Relaxed crystal structures

Ta2WAlC2 (P63/mmc), relaxed in r2SCAN:
{"group": "P6_3/mmc", "cell": {"a": 3.073, "c": 19.071}, "sites": [["Al", "2b", 0, 0, 0.25], ["W", "2a", 0, 0, 0], ["Ta", "4f", "1/3", "2/3", 0.1319], ["C", "4f", "1/3", "2/3", 0.5667]]}

CaAlSi (P63/mmc), relaxed in r2SCAN:
{"group": "P6_3/mmc", "cell": {"a": 4.195, "c": 17.386}, "sites": [["Ca", "2a", 0, 0, 0], ["Ca", "2b", 0, 0, 0.25], ["Al", "4f", "1/3", "2/3", 0.1403], ["Si", "4f", "1/3", "2/3", 0.6161]]}

CaAlGe (P63/mmc), relaxed in r2SCAN:
{"group": "P6_3/mmc", "cell": {"a": 4.237, "c": 17.329}, "sites": [["Ca", "2a", 0, 0, 0], ["Ca", "2b", 0, 0, 0.25], ["Al", "4f", "1/3", "2/3", 0.148], ["Ge", "4f", "1/3", "2/3", 0.6134]]}

LiCaAl2Si2 (P63/mmc), relaxed in PBEsol:
{"group": "P6_3/mmc", "cell": {"a": 4.12, "c": 16.164}, "sites": [["Ca", "2a", 0, 0, 0], ["Li", "2b", 0, 0, 0.25], ["Al", "4f", "1/3", "2/3", 0.1569], ["Si", "4f", "1/3", "2/3", 0.6194]]}

Zn3Ga2Al (P63/mmc), relaxed in r2SCAN:
{"group": "P6_3/mmc", "cell": {"a": 2.835, "c": 26.852}, "sites": [["Al", "2a", 0, 0, 0], ["Zn", "2b", 0, 0, 0.25], ["Ga", "4f", "1/3", "2/3", 0.5862], ["Zn", "4f", "1/3", "2/3", 0.171]]}

Zn2Al (P63/mmc), relaxed in r2SCAN:
{"group": "P6_3/mmc", "cell": {"a": 2.801, "c": 26.312}, "sites": [["Zn", "2a", 0, 0, 0], ["Zn", "2b", 0, 0, 0.25], ["Al", "4f", "1/3", "2/3", 0.5844], ["Zn", "4f", "1/3", "2/3", 0.1688]]}

SrAlGe (P63/mmc), relaxed in r2SCAN:
{"group": "P6_3/mmc", "cell": {"a": 4.293, "c": 19.123}, "sites": [["Sr", "2a", 0, 0, 0], ["Sr", "2b", 0, 0, 0.25], ["Al", "4f", "1/3", "2/3", 0.1374], ["Ge", "4f", "1/3", "2/3", 0.6146]]}

SrAlGe (P63/mmc), relaxed in PBEsol:
{"group": "P6_3/mmc", "cell": {"a": 4.285, "c": 18.563}, "sites": [["Sr", "2a", 0, 0, 0], ["Sr", "2b", 0, 0, 0.25], ["Al", "4f", "1/3", "2/3", 0.1393], ["Ge", "4f", "1/3", "2/3", 0.6147]]}

Hg5Al (P63/mmc), relaxed in r2SCAN:
{"group": "P6_3/mmc", "cell": {"a": 3.746, "c": 24.242}, "sites": [["Al", "2a", 0, 0, 0], ["Hg", "2b", 0, 0, 0.25], ["Hg", "4f", "1/3", "2/3", 0.5727], ["Hg", "4f", "1/3", "2/3", 0.1603]]}

Zn4GaAl (P63/mmc), relaxed in PBEsol:
{"group": "P6_3/mmc", "cell": {"a": 2.819, "c": 26.416}, "sites": [["Al", "2a", 0, 0, 0], ["Ga", "2b", 0, 0, 0.25], ["Zn", "4f", "1/3", "2/3", 0.5835], ["Zn", "4f", "1/3", "2/3", 0.1638]]}

HgZn3Al2 (P63/mmc), relaxed in r2SCAN:
{"group": "P6_3/mmc", "cell": {"a": 2.932, "c": 26.655}, "sites": [["Zn", "2a", 0, 0, 0], ["Hg", "2b", 0, 0, 0.25], ["Al", "4f", "1/3", "2/3", 0.5799], ["Zn", "4f", "1/3", "2/3", 0.1597]]}

Zn5Al (P63/mmc), relaxed in r2SCAN:
{"group": "P6_3/mmc", "cell": {"a": 2.734, "c": 27.049}, "sites": [["Al", "2a", 0, 0, 0], ["Zn", "2b", 0, 0, 0.25], ["Zn", "4f", "1/3", "2/3", 0.5858], ["Zn", "4f", "1/3", "2/3", 0.1685]]}

Zn5Al (P63/mmc), relaxed in PBEsol:
{"group": "P6_3/mmc", "cell": {"a": 2.728, "c": 26.964}, "sites": [["Al", "2a", 0, 0, 0], ["Zn", "2b", 0, 0, 0.25], ["Zn", "4f", "1/3", "2/3", 0.5864], ["Zn", "4f", "1/3", "2/3", 0.1687]]}
